Relaxed point defects in Li8CdSn4Te3S10 (C2)

Each is one defect in a periodic cell, named by the atoms that it adds and removes. Nearby atoms may have rearranged, and its site needn't be the most stable one. Unless it was free, the lattice is the bulk crystal's, which may come from another functional.

Te in place of one Li atom (Cd3Li23S30Sn12Te10, charge +3), loosely relaxed in r2SCAN:
78
Lattice="6.427 8.7462 0.0051 6.427 -8.7462 0.0051 -1.3859 0 -17" pbc="T T T"
Te 4.892 -7.031 -16.97
Li 9.403 -2.691 -16.261
Li 2.685 0.445 -16.217
Te 8.999 3.279 -16.229
S 7.727 -4.381 -15.666
S 1.062 -1.258 -15.69
S 7.545 1.172 -15.518
Sn 5.904 -3.031 -15.073
Sn 5.613 2.623 -14.874
Sn -0.85 -0.205 -14.776
S 3.842 -4.232 -14.348
S 10.107 -1.496 -14.295
S 3.695 1.419 -14.288
Li 2.127 -2.366 -13.796
Li 2.149 3.224 -13.683
Li 8.538 0.128 -13.483
Te 6.482 4.449 -12.984
Te 6.331 -7.099 -12.884
Te 6.226 -1.376 -12.908
Li 4.078 -5.617 -12.178
Li 4.01 0.271 -12.181
Li 4.164 6.004 -12.243
S 2.445 -1.449 -11.614
S 8.947 1.452 -11.562
S 2.515 4.367 -11.606
Sn 7.074 -3.133 -10.857
Sn 0.591 -0.191 -10.833
Sn 7.073 2.721 -10.838
S 5.082 -4.386 -10.38
S 5.102 1.44 -10.387
S 5.066 7.248 -10.377
Li 3.143 -2.957 -9.816
Li 9.572 -0.084 -9.782
Li 3.161 2.861 -9.784
S 7.743 -1.616 -9.13
S 1.314 1.321 -9.121
S 7.76 4.24 -9.12
Cd 5.715 -6.014 -8.485
Cd 5.74 -0.179 -8.476
Cd 5.741 5.654 -8.459
S 3.704 -1.584 -7.886
S 10.115 1.325 -7.869
S 3.726 4.235 -7.847
Li 8.315 -2.982 -7.17
Li 1.889 -0.044 -7.177
Li 8.309 2.881 -7.159
S 6.35 -4.386 -6.598
S 6.394 1.444 -6.601
S 6.367 7.298 -6.58
Sn 4.383 -3.09 -6.143
Sn 10.802 -0.186 -6.136
Sn 4.437 2.745 -6.1
S 8.948 -1.447 -5.381
S 2.555 1.485 -5.397
S 8.908 4.461 -5.388
Li 7.385 -5.583 -4.775
Li 7.357 0.237 -4.737
Li 7.383 6.194 -4.676
Te 5.063 -7.093 -4.099
Te 5.023 -1.272 -4.086
Te 5.183 4.5 -4.024
Li 9.223 3.164 -3.401
Li 9.393 -2.63 -3.339
Li 2.829 0.452 -3.264
S 7.782 -4.345 -2.713
S 1.222 -1.247 -2.566
S 7.743 1.421 -2.642
Sn 5.953 -2.993 -2.174
Sn 11.992 -0.227 -2.146
Sn 5.804 2.655 -2.045
S 3.899 -4.217 -1.518
S 10.218 -1.519 -1.314
S 3.848 1.503 -1.342
Li 8.844 -5.347 -0.838
Li 2.235 -2.43 -0.774
Li 8.557 0.136 -0.808
Te 6.307 -1.304 -0.004
Te 6.628 4.395 0.003

Te in place of one Li atom (Cd3Li23S30Sn12Te10, charge -1), loosely relaxed in r2SCAN:
78
Lattice="6.427 8.7462 0.0051 6.427 -8.7462 0.0051 -1.3859 0 -17" pbc="T T T"
Te 4.933 4.463 -16.979
Te 5.097 -1.336 -16.949
Te 4.672 -7.053 -16.704
Li 9.198 -2.533 -16.162
Li 2.814 0.206 -16.21
S 7.687 -4.348 -15.61
S 1.432 -1.667 -15.574
S 7.391 1.183 -15.485
Sn -0.516 -0.327 -15.127
Sn 5.757 -3.18 -14.897
Sn 5.594 2.636 -14.936
S 10.373 -1.519 -14.312
S 3.638 1.48 -14.285
S 3.914 -4.42 -14.204
Li 8.861 0.306 -13.704
Li 2.106 3.247 -13.652
Li 2.291 -2.739 -13.641
Te 6.397 -7.236 -12.951
Te 6.475 -1.296 -12.966
Te 6.387 4.468 -12.991
Li 4.147 0.194 -12.305
Li 4.243 -5.625 -12.177
Li 4.175 6.073 -12.244
S 2.564 -1.47 -11.551
S 8.992 1.478 -11.54
S 2.539 4.422 -11.549
Sn 7.074 -3.047 -10.894
Sn 0.681 -0.174 -10.903
Sn 7.072 2.738 -10.945
S 5.092 1.459 -10.428
S 5.135 -4.362 -10.318
S 5.134 7.285 -10.34
Li 3.161 -2.985 -9.788
Li 9.612 -0.053 -9.755
Li 3.153 2.869 -9.792
S 7.741 4.234 -9.165
S 7.748 -1.569 -9.091
S 1.367 1.293 -9.086
Cd 5.805 -5.994 -8.46
Cd 5.707 -0.15 -8.534
Cd 5.763 5.685 -8.451
S 3.716 -1.59 -7.867
S 10.206 1.324 -7.809
S 3.715 4.269 -7.841
Li 8.346 2.887 -7.255
Li 8.31 -2.931 -7.142
Li 1.907 -0.059 -7.14
S 6.366 1.534 -6.694
S 6.367 -4.36 -6.547
S 6.398 7.274 -6.508
Sn 4.383 -3.065 -6.067
Sn 4.405 2.79 -6.066
Sn 10.887 -0.13 -5.997
S 8.862 4.448 -5.491
S 8.983 -1.4 -5.359
S 2.528 1.512 -5.364
Li 7.339 0.29 -4.89
Li 7.332 -5.564 -4.661
Li 7.367 6.141 -4.561
Te 5.15 -1.187 -4.163
Te 5.07 -7.103 -3.951
Te 5.095 4.522 -3.985
Li 9.115 3.066 -3.441
Li 9.347 -2.552 -3.235
Li 2.848 0.317 -3.23
S 7.439 1.365 -2.747
S 7.747 -4.305 -2.635
S 1.197 -1.309 -2.501
S 3.697 -3.861 -2.107
Sn 5.905 -2.915 -2.129
Sn 5.6 2.649 -1.97
Sn 12.123 -0.083 -1.824
S 10.213 -1.397 -1.306
S 3.668 1.461 -1.276
Li 8.678 0.438 -0.846
Li 2.196 -2.576 -0.679
Li 8.45 -5.56 -0.629
Te 9.845 3.154 -0.313

Te in place of one Li atom (Cd3Li23S30Sn12Te10, charge -3), loosely relaxed in r2SCAN:
78
Lattice="6.427 8.7462 0.0051 6.427 -8.7462 0.0051 -1.3859 0 -17" pbc="T T T"
Te 5.032 -1.337 -16.961
Li 2.832 -5.561 -16.262
Li 9.236 -2.619 -16.236
Li 2.795 0.268 -16.235
S 1.125 -1.423 -15.832
S 7.626 1.482 -15.656
S 7.668 -4.371 -15.625
Sn 5.689 2.725 -15.057
Sn 5.725 -3.164 -14.994
Sn -0.674 -0.156 -14.903
S 3.8 -4.403 -14.387
S 10.216 -1.43 -14.384
S 3.744 1.548 -14.422
Li 2.133 -2.665 -14.061
Li 8.635 0.298 -13.767
Li 2.031 3.145 -13.658
Te 6.399 4.543 -13.091
Te 6.441 -1.369 -12.997
Te 6.396 -7.306 -12.8
Li 4.182 0.251 -12.47
Li 4.247 -5.617 -12.317
Li 4.158 6.112 -12.323
S 2.56 -1.352 -12.214
S 8.99 1.468 -11.674
S 2.582 4.427 -11.625
Sn 7.061 2.721 -11.069
Sn 7.072 -3.128 -10.92
S 5.097 1.429 -10.6
Sn 1.041 -0.631 -10.539
S 5.097 -4.342 -10.432
S 5.164 7.225 -10.424
Li 9.665 -0.071 -9.844
Li 3.192 2.836 -9.845
S 1.265 1.468 -9.305
S 7.771 -1.627 -9.131
S 7.509 4.038 -9.142
Te 2.578 -2.236 -8.693
Cd 5.676 -5.977 -8.555
Cd 5.901 0.002 -8.621
Cd 5.62 5.67 -8.464
S 10.062 1.324 -7.863
S 3.669 4.169 -7.816
S 3.714 -0.406 -7.568
Li 8.204 -3.086 -7.12
Li 1.589 0.502 -7.083
Li 8.283 2.894 -7.073
S 6.273 7.396 -6.6
S 6.533 -4.729 -6.523
S 6.387 1.503 -6.519
Sn 4.362 -3.343 -6.378
Sn 10.721 -0.12 -6.028
Sn 4.364 2.706 -6.022
S 8.854 -1.435 -5.362
S 8.942 4.187 -5.199
S 2.515 1.569 -5.076
Li 7.438 6.022 -4.839
Li 7.208 0.192 -4.643
Li 7.322 -5.577 -4.517
Te 5.034 -1.473 -4.138
Te 5.098 4.527 -4.029
Te 5.018 -7.12 -3.946
Li 9.277 -2.602 -3.258
Li 2.991 0.183 -3.19
Li 9.239 3.195 -3.118
S 1.246 -1.452 -2.731
S 7.644 1.427 -2.585
S 7.701 -4.301 -2.54
Sn 5.714 -3.08 -2.045
Sn 12.192 -0.235 -2.003
Sn 5.712 2.684 -2.035
S 3.834 -4.34 -1.285
S 10.257 -1.457 -1.34
S 3.805 1.482 -1.308
Li 2.198 -2.62 -0.874
Li 8.628 -5.544 -0.703
Li 8.641 0.254 -0.718
Te 6.419 4.53 -0.063
Te 6.407 -7.173 0.001

Te in place of one Li atom (Cd3Li23S30Sn12Te10, charge +2, atomic moments summing to 0.6 μB), loosely relaxed in r2SCAN:
78
Lattice="6.427 8.7462 0.0051 6.427 -8.7462 0.0051 -1.3859 0 -17" pbc="T T T"
Te 4.979 -1.319 -16.972
Li 9.313 -2.667 -16.263
Li 2.711 0.352 -16.232
Te 8.926 3.487 -16.137
S 7.688 -4.397 -15.642
S 1.18 -1.429 -15.644
S 7.548 1.367 -15.58
Sn 5.862 -3.069 -14.996
Sn -0.753 -0.255 -14.919
Sn 5.555 2.716 -14.928
S 10.16 -1.479 -14.341
S 3.694 1.429 -14.309
S 3.854 -4.198 -14.153
Li 2.151 -2.436 -13.687
Li 2.136 3.211 -13.675
Li 8.627 0.217 -13.599
Te 6.426 4.478 -12.974
Te 6.359 -7.168 -12.95
Te 6.338 -1.313 -12.934
Li 4.148 6.06 -12.273
Li 4.076 0.251 -12.221
Li 4.156 -5.676 -12.146
S 2.507 -1.439 -11.561
S 8.946 1.445 -11.575
S 2.54 4.385 -11.61
Sn 7.094 -3.11 -10.877
Sn 0.618 -0.183 -10.871
Sn 7.067 2.717 -10.875
S 5.118 -4.381 -10.371
S 5.101 1.431 -10.387
S 5.091 7.253 -10.387
Li 3.162 -2.983 -9.799
Li 9.593 -0.079 -9.784
Li 3.16 2.853 -9.805
S 7.763 -1.612 -9.12
S 1.325 1.316 -9.125
S 7.757 4.221 -9.134
Cd 5.744 -6.007 -8.473
Cd 5.746 -0.187 -8.483
Cd 5.738 5.644 -8.481
S 3.723 -1.606 -7.87
S 10.15 1.313 -7.86
S 3.725 4.218 -7.863
Li 8.332 -2.985 -7.168
Li 1.895 -0.063 -7.184
Li 8.321 2.853 -7.186
S 6.378 -4.386 -6.587
S 6.389 1.439 -6.609
S 6.373 7.278 -6.605
Sn 4.407 -3.1 -6.109
Sn 10.836 -0.177 -6.091
Sn 4.422 2.729 -6.099
S 8.962 -1.447 -5.39
S 2.541 1.464 -5.401
S 8.937 4.409 -5.411
Li 7.367 -5.607 -4.741
Li 7.362 0.232 -4.745
Li 7.358 6.099 -4.732
Te 5.073 -1.29 -4.07
Te 5.086 -7.142 -4.05
Te 5.135 4.481 -4.038
Li 9.23 3.136 -3.395
Li 9.363 -2.616 -3.313
Li 2.828 0.356 -3.275
S 7.758 -4.358 -2.679
S 1.248 -1.399 -2.668
S 7.704 1.422 -2.65
Sn 5.892 -3.044 -2.132
Sn 12.117 -0.244 -2.071
Sn 5.756 2.642 -2.05
S 3.802 -4.194 -1.561
S 3.82 1.459 -1.352
S 10.247 -1.496 -1.337
Li 8.748 -5.46 -0.787
Li 2.214 -2.455 -0.783
Li 8.618 0.184 -0.825
Te 6.467 -7.157 -0.019
Te 6.502 4.455 -0.041

Te in place of one Li atom (Cd3Li23S30Sn12Te10, charge -2, atomic moments summing to 0.6 μB), loosely relaxed in r2SCAN:
78
Lattice="6.427 8.7462 0.0051 6.427 -8.7462 0.0051 -1.3859 0 -17" pbc="T T T"
Te 5.038 -1.308 -16.94
Li 2.807 0.302 -16.266
Li 2.816 -5.528 -16.221
Li 9.226 -2.64 -16.242
S 1.182 -1.424 -15.76
S 7.643 -4.377 -15.634
S 7.643 1.473 -15.649
Sn 5.732 -3.123 -14.969
Sn -0.707 -0.195 -15.024
Sn 5.698 2.687 -15.031
S 3.779 -4.338 -14.365
S 10.212 -1.429 -14.381
S 3.753 1.501 -14.38
Li 2.17 -2.586 -13.905
Li 8.61 0.298 -13.752
Li 2.166 3.23 -13.714
Te 6.413 4.527 -13.099
Te 6.318 -7.126 -13.024
Te 6.434 -1.365 -12.945
Li 4.148 0.189 -12.391
Li 4.107 -5.534 -12.312
Li 4.194 6.092 -12.335
S 2.467 -1.4 -11.875
S 8.98 1.475 -11.668
S 2.653 4.397 -11.635
Sn 7.061 2.743 -11.064
Sn 0.669 -0.172 -11.019
Sn 7.152 -3.14 -10.924
S 5.115 1.439 -10.572
S 5.262 -4.503 -10.5
S 5.127 7.286 -10.442
Li 9.629 -0.046 -9.846
Li 3.203 2.829 -9.833
S 1.332 1.301 -9.234
S 7.851 -1.637 -9.138
S 7.579 4.056 -9.15
Te 2.952 -2.398 -8.589
Cd 6.048 0.062 -8.63
Cd 5.764 -6.037 -8.53
Cd 5.727 5.69 -8.501
S 10.114 1.307 -7.862
S 3.692 4.232 -7.864
S 3.994 -0.515 -7.432
Li 8.211 -3.03 -7.133
Li 1.744 0.169 -7.114
Li 8.3 2.872 -7.113
S 6.361 -4.55 -6.586
S 6.298 7.314 -6.567
S 6.403 1.579 -6.508
Sn 4.178 -3.375 -6.191
Sn 4.347 2.744 -6.074
Sn 10.749 -0.156 -6.038
S 8.862 -1.434 -5.362
S 2.425 1.626 -5.238
S 8.818 4.086 -5.142
Li 7.191 0.2 -4.681
Li 7.333 5.951 -4.728
Li 7.257 -5.497 -4.604
Te 4.977 -1.449 -4.127
Te 5.036 -7.173 -3.97
Te 5.012 4.519 -4
Li 2.896 0.267 -3.284
Li 9.217 -2.591 -3.237
Li 9.255 3.115 -3.057
S 1.257 -1.456 -2.691
S 7.637 -4.299 -2.575
S 7.613 1.383 -2.589
Sn 5.687 2.65 -2.054
Sn 5.678 -3.05 -2.015
Sn 12.178 -0.252 -2.031
S 3.822 -4.362 -1.269
S 10.252 -1.462 -1.336
S 3.759 1.471 -1.343
Li 2.207 -2.644 -0.819
Li 8.625 -5.506 -0.75
Li 8.639 0.253 -0.71
Te 6.399 4.484 -0.052
Te 6.401 -7.169 -0.036

Te in place of one Cd atom (Cd2Li24S30Sn12Te10, charge +2), loosely relaxed in r2SCAN:
78
Lattice="6.427 8.7462 0.0051 6.427 -8.7462 0.0051 -1.3859 0 -17" pbc="T T T"
Li 2.769 -5.547 -16.219
Li 9.207 -2.622 -16.232
Li 2.77 0.296 -16.241
S 7.633 -4.389 -15.634
S 1.197 -1.464 -15.633
S 7.628 1.434 -15.619
Sn 5.691 -3.188 -15.02
Sn -0.753 -0.259 -15.041
Sn 5.7 2.669 -15.013
S 3.754 1.474 -14.351
S 3.749 -4.358 -14.32
S 10.164 -1.435 -14.326
Li 2.209 3.245 -13.756
Li 2.184 -2.594 -13.738
Li 8.61 0.333 -13.711
Te 6.368 -7.152 -13.029
Te 6.309 -1.318 -12.996
Te 6.38 4.49 -12.996
Li 4.09 -5.659 -12.338
Li 4.084 0.289 -12.295
Li 4.161 6.055 -12.322
S 2.522 -1.426 -11.576
S 8.943 1.465 -11.568
S 2.541 4.392 -11.61
Sn 7.174 -2.972 -10.975
Sn 0.554 -0.232 -11.049
Sn 7.043 2.754 -10.952
S 5.139 -4.358 -10.396
S 5.088 1.442 -10.408
S 5.056 7.266 -10.381
Li 3.05 -2.963 -9.785
Li 9.547 -0.075 -9.839
Li 3.236 2.911 -9.825
S 1.303 1.3 -9.193
S 7.749 -1.593 -9.104
S 7.738 4.21 -9.14
Te 5.747 -5.941 -8.479
Cd 5.738 -0.123 -8.495
Cd 5.737 5.643 -8.496
S 3.726 -1.593 -7.892
S 3.732 4.213 -7.856
S 10.171 1.306 -7.803
Li 8.423 -2.957 -7.207
Li 1.924 -0.075 -7.157
Li 8.235 2.913 -7.166
S 6.357 -4.319 -6.557
S 6.382 1.443 -6.582
S 6.412 7.267 -6.61
Sn 4.311 -2.96 -6.013
Sn 4.422 2.753 -6.045
Sn 10.912 -0.226 -5.945
S 8.946 -1.422 -5.423
S 2.519 1.47 -5.425
S 8.939 4.395 -5.383
Li 7.383 0.29 -4.691
Li 7.313 6.056 -4.67
Li 7.377 -5.645 -4.643
Te 5.101 -7.156 -3.969
Te 5.15 -1.299 -3.984
Te 5.087 4.493 -4.003
Li 9.281 -2.591 -3.256
Li 2.849 0.34 -3.275
Li 9.262 3.249 -3.232
S 7.721 -4.352 -2.655
S 1.303 -1.435 -2.662
S 7.719 1.479 -2.635
Sn 5.776 -3.182 -1.969
Sn 12.218 -0.259 -1.953
Sn 5.768 2.669 -1.978
S 10.27 -1.466 -1.358
S 3.841 1.436 -1.367
S 3.838 -4.388 -1.348
Li 8.699 -5.546 -0.762
Li 2.259 -2.623 -0.757
Li 8.699 0.296 -0.747
Te 6.425 -7.141 0.002
Te 6.426 -1.322 0.006
Te 6.426 4.51 0.004

Te in place of one Cd atom (Cd2Li24S30Sn12Te10, charge +1, atomic moments summing to 0.6 μB), loosely relaxed in r2SCAN:
78
Lattice="6.427 8.7462 0.0051 6.427 -8.7462 0.0051 -1.3859 0 -17" pbc="T T T"
Te 5.036 -1.317 -16.981
Li 2.784 -5.532 -16.23
Li 9.218 -2.617 -16.233
Li 2.781 0.307 -16.234
S 1.199 -1.454 -15.665
S 7.649 -4.372 -15.633
S 7.629 1.458 -15.646
Sn 5.719 -3.157 -14.993
Sn -0.733 -0.241 -15.03
Sn 5.7 2.675 -15.006
S 3.756 1.489 -14.351
S 3.798 -4.382 -14.333
S 10.181 -1.422 -14.35
Li 2.201 -2.634 -13.795
Li 8.635 0.359 -13.736
Li 2.199 3.252 -13.73
Te 6.375 -7.172 -13.021
Te 6.385 -1.302 -12.999
Te 6.381 4.503 -13.022
Li 4.134 0.245 -12.317
Li 4.137 6.053 -12.336
Li 4.163 -5.56 -12.242
S 2.565 -1.499 -11.667
S 8.971 1.508 -11.605
S 2.536 4.411 -11.61
Sn 0.628 -0.276 -11.097
Sn 7.063 2.762 -10.958
Sn 7.096 -3.04 -10.933
S 5.103 1.457 -10.426
S 5.099 7.251 -10.432
S 5.161 -4.354 -10.345
Li 9.577 -0.085 -9.917
Li 3.211 2.903 -9.854
Li 3.164 -2.974 -9.807
S 1.395 1.164 -9.26
S 7.751 4.232 -9.158
S 7.768 -1.551 -9.142
Cd 5.743 -0.129 -8.512
Cd 5.73 5.641 -8.524
Te 5.899 -6.296 -8.087
S 3.701 -1.544 -7.882
S 3.707 4.227 -7.869
S 10.17 1.216 -7.798
Li 8.355 -2.928 -7.225
Li 1.887 -0.074 -7.155
Li 8.245 2.936 -7.178
S 6.371 1.461 -6.589
S 6.366 7.243 -6.593
S 6.348 -4.202 -6.482
Sn 4.399 2.76 -6.071
Sn 4.327 -2.938 -6.026
Sn 10.84 -0.289 -5.917
S 8.887 -1.477 -5.357
S 2.483 1.511 -5.421
S 8.946 4.418 -5.392
Li 7.336 -5.555 -4.667
Li 7.317 0.263 -4.682
Li 7.306 6.044 -4.674
Te 5.083 -7.174 -3.997
Te 5.068 4.494 -3.999
Te 5.063 -1.258 -3.944
Li 2.808 0.381 -3.26
Li 9.267 3.263 -3.254
Li 9.259 -2.624 -3.219
S 1.278 -1.42 -2.668
S 7.677 -4.355 -2.619
S 7.709 1.497 -2.648
Sn 5.742 -3.143 -1.975
Sn 12.192 -0.243 -1.976
Sn 5.76 2.679 -1.989
S 3.829 1.466 -1.35
S 3.818 -4.372 -1.349
S 10.258 -1.454 -1.349
Li 2.237 -2.614 -0.774
Li 8.676 0.305 -0.759
Li 8.681 -5.529 -0.737
Te 6.423 -7.157 -0.006
Te 6.423 4.505 -0.001

Li in place of one S atom (Cd3Li25S29Sn12Te9, charge +1), relaxed in r2SCAN:
78
Lattice="6.427 8.7462 0.0051 6.427 -8.7462 0.0051 -1.3859 0 -17" pbc="T T T"
Te 5.017 -7.109 -16.982
Te 5.251 -1.552 -16.894
Te 4.755 4.563 -16.896
Li 3.042 -0.076 -16.26
Li 2.751 -5.463 -16.192
Li 9.06 -2.045 -16.182
Li 2.489 2.793 -16.152
S 7.567 1.506 -15.678
S 1.208 -1.487 -15.628
Sn 6.017 -3.718 -15.037
Sn -0.647 -0.171 -14.973
Sn 5.705 2.754 -14.959
S 3.696 1.506 -14.439
S 3.773 -4.377 -14.341
S 10.22 -1.293 -14.294
Li 2.271 -2.611 -13.722
Li 8.53 0.399 -13.689
Te 6.417 -1.482 -13.171
Te 6.34 4.547 -12.964
Te 6.351 -7.118 -12.915
Li 2.446 2.789 -12.896
Li 4.249 0.081 -12.369
Li 4.032 -5.534 -12.283
Li 4.124 6.173 -12.259
S 2.513 -1.414 -11.599
S 8.89 1.51 -11.579
S 2.588 4.537 -11.41
Sn 7.018 -2.979 -10.928
Sn 0.647 -0.148 -10.858
Sn 7.001 2.768 -10.907
S 5.004 1.478 -10.478
S 5.082 -4.334 -10.425
S 5.093 7.331 -10.362
Li 3.128 -2.95 -9.798
Li 9.534 -0.008 -9.79
Li 3.146 2.917 -9.687
S 7.666 -1.496 -9.135
S 1.305 1.367 -9.095
S 7.684 4.259 -9.137
Cd 5.694 -5.928 -8.531
Cd 5.634 -0.099 -8.528
Cd 5.696 5.703 -8.461
S 10.125 1.38 -7.858
S 3.648 -1.54 -7.844
S 3.678 4.29 -7.78
Li 8.257 -2.865 -7.193
Li 8.282 2.916 -7.177
Li 1.851 0.012 -7.111
S 6.326 -4.297 -6.654
S 6.314 1.5 -6.612
S 6.343 7.321 -6.567
Sn 4.373 -3.016 -6.075
Sn 10.817 -0.1 -6.086
Sn 4.374 2.79 -6.029
S 8.922 -1.344 -5.402
S 8.921 4.456 -5.382
S 2.506 1.528 -5.272
Li 7.282 -5.505 -4.824
Li 7.33 0.34 -4.73
Li 7.324 6.126 -4.685
Te 5.08 -7.084 -4.041
Te 5.139 -1.296 -4.011
Te 5.047 4.563 -3.984
Li 9.24 -2.49 -3.303
Li 2.959 0.198 -3.271
Li 9.292 3.318 -3.275
S 7.668 -4.253 -2.807
S 1.271 -1.398 -2.615
S 7.688 1.58 -2.646
Sn 5.736 -3.111 -1.98
Sn 12.181 -0.155 -2.048
Sn 5.751 2.763 -2.019
Li 1.928 2.65 -1.664
S 10.23 -1.34 -1.403
S 3.8 -4.339 -1.342
S 3.893 1.438 -1.218
Li 8.566 0.342 -0.789
Li 2.161 -2.632 -0.728

Li in place of one S atom (Cd3Li25S29Sn12Te9, charge +3), loosely relaxed in r2SCAN:
78
Lattice="6.427 8.7462 0.0051 6.427 -8.7462 0.0051 -1.3859 0 -17" pbc="T T T"
Te 4.883 4.484 -16.967
Li 2.649 2.727 -16.383
Li 2.85 -5.549 -16.294
Li 9.507 -2.123 -16.334
Li 2.991 -0.049 -16.335
S 1.256 -1.511 -15.591
S 7.637 1.52 -15.619
Sn -0.589 -0.138 -14.987
Sn 5.721 2.731 -14.961
Sn 5.068 -2.716 -14.725
S 3.687 1.486 -14.51
S 3.548 -4.372 -14.255
S 10.283 -1.293 -14.321
Li 8.728 0.482 -13.762
Li 1.858 -2.651 -13.559
Te 6.352 -7.076 -12.913
Te 6.489 -1.312 -12.948
Li 2.449 2.799 -12.93
Te 6.154 4.49 -12.889
Li 4.111 0.182 -12.323
Li 4.021 -5.625 -12.164
Li 4.025 6.249 -12.222
S 2.468 -1.411 -11.597
S 8.816 1.444 -11.572
S 2.515 4.55 -11.404
Sn 6.949 2.723 -10.85
Sn 0.606 -0.151 -10.818
Sn 6.96 -3.086 -10.733
S 4.98 -4.352 -10.37
S 4.942 1.459 -10.433
S 5.073 7.303 -10.337
Li 3.031 -2.935 -9.768
Li 9.53 -0.04 -9.756
Li 3.112 2.918 -9.664
S 7.612 -1.487 -9.087
S 1.283 1.362 -9.073
S 7.66 4.211 -9.113
Cd 5.646 -6.011 -8.484
Cd 5.545 -0.115 -8.48
Cd 5.676 5.663 -8.421
S 3.562 -1.542 -7.825
S 10.08 1.334 -7.83
S 3.645 4.265 -7.748
Li 8.271 -2.857 -7.155
Li 8.243 2.869 -7.149
Li 1.82 0.053 -7.024
S 6.318 -4.296 -6.72
S 6.265 1.464 -6.584
S 6.362 7.303 -6.569
Sn 4.336 -3.074 -6.137
Sn 10.841 -0.134 -6.078
Sn 4.356 2.789 -5.989
S 8.976 -1.39 -5.363
S 8.917 4.408 -5.373
S 2.488 1.576 -5.121
Li 7.305 -5.385 -4.861
Li 7.403 0.307 -4.786
Li 7.354 6.113 -4.7
Te 5.154 -7.063 -4.071
Te 5.212 -1.354 -4.093
Te 5.096 4.571 -3.973
Li 9.318 -2.45 -3.253
Li 3.058 0.025 -3.335
Li 9.331 3.249 -3.304
S 7.743 -4.227 -2.765
S 7.773 1.467 -2.686
S 1.313 -1.432 -2.617
Li 2.073 2.4 -2.28
Sn 5.708 -3.223 -2.111
Sn 12.285 -0.101 -2.074
Sn 5.845 2.679 -2.114
S 10.323 -1.259 -1.394
S 3.796 -4.36 -1.336
S 3.985 1.355 -1.332
Li 8.887 0.569 -0.8
Li 2.2 -2.613 -0.719
Te 6.716 -1.454 -0.081
Te 6.622 -7.025 -0.007

Li in place of one S atom (Cd3Li25S29Sn12Te9, charge -1), loosely relaxed in r2SCAN:
78
Lattice="6.427 8.7462 0.0051 6.427 -8.7462 0.0051 -1.3859 0 -17" pbc="T T T"
Te 4.613 4.516 -16.943
Te 5.323 -1.664 -16.764
Te 5.745 -6.287 -16.714
Li 2.193 2.598 -16.432
Li 3.035 -0.142 -16.293
Li 2.937 -5.455 -16.101
Li 8.447 -1.809 -16.09
S 1.111 -1.465 -15.73
S 7.563 1.521 -15.7
Sn -0.86 -0.091 -15.58
Sn 5.623 2.724 -15.033
Sn 5.939 -3.793 -14.692
S 10.105 -1.179 -14.499
S 3.552 1.564 -14.502
S 3.611 -4.254 -14.141
Li 2.1 -2.466 -13.7
Li 8.517 0.491 -13.642
Li 2.063 3.076 -13.242
Te 6.226 -7.25 -13.048
Te 6.296 -1.2 -13.028
Te 6.24 4.529 -12.999
Li 4.053 6.321 -12.385
Li 4.067 0.264 -12.326
Li 4.08 -5.542 -12.211
S 2.451 -1.366 -11.556
S 8.888 1.56 -11.478
S 2.504 4.633 -11.532
Sn 6.987 -2.839 -10.926
Sn 0.566 -0.061 -10.921
Sn 6.969 2.817 -10.902
S 5.087 -4.251 -10.382
S 4.972 1.553 -10.401
S 5.038 7.35 -10.377
Li 3.102 -2.903 -9.782
Li 3.061 2.994 -9.788
Li 9.561 0.04 -9.665
S 7.695 -1.47 -9.056
S 1.3 1.381 -9.103
S 7.658 4.296 -9.117
Cd 5.725 -5.892 -8.539
Cd 5.654 -0.072 -8.521
Cd 5.655 5.754 -8.475
S 3.696 -1.54 -7.787
S 3.668 4.268 -7.797
S 10.233 1.393 -7.703
Li 8.325 -2.85 -7.151
Li 8.328 2.908 -7.179
Li 1.862 0.014 -7.119
S 6.413 -4.307 -6.644
S 6.326 1.5 -6.586
S 6.392 7.31 -6.571
Sn 4.461 -3.042 -6.048
Sn 4.363 2.778 -6.031
Sn 10.955 -0.048 -5.875
S 9.003 -1.319 -5.391
S 9.04 4.384 -5.367
S 2.512 1.5 -5.225
Li 7.173 -5.599 -4.803
Li 7.378 6.022 -4.761
Li 7.394 0.329 -4.722
Te 5.276 -1.384 -3.964
Te 5.098 4.536 -4.025
Te 5.276 -7.331 -3.635
Li 2.995 -0.088 -3.361
Li 9.295 -2.528 -3.345
Li 9.505 3.236 -3.265
S 7.765 -4.303 -2.867
S 1.333 -1.66 -2.699
S 7.795 1.585 -2.68
Li 1.917 2.283 -2.207
Sn 5.805 2.695 -2.077
Sn 5.877 -3.216 -1.903
S 10.164 -1.557 -1.393
S 4.002 1.24 -1.428
Sn 5.962 8.191 -1.449
S 3.915 -4.414 -1.295
Li 8.634 0.278 -0.854
Li 2.27 -2.717 -0.791
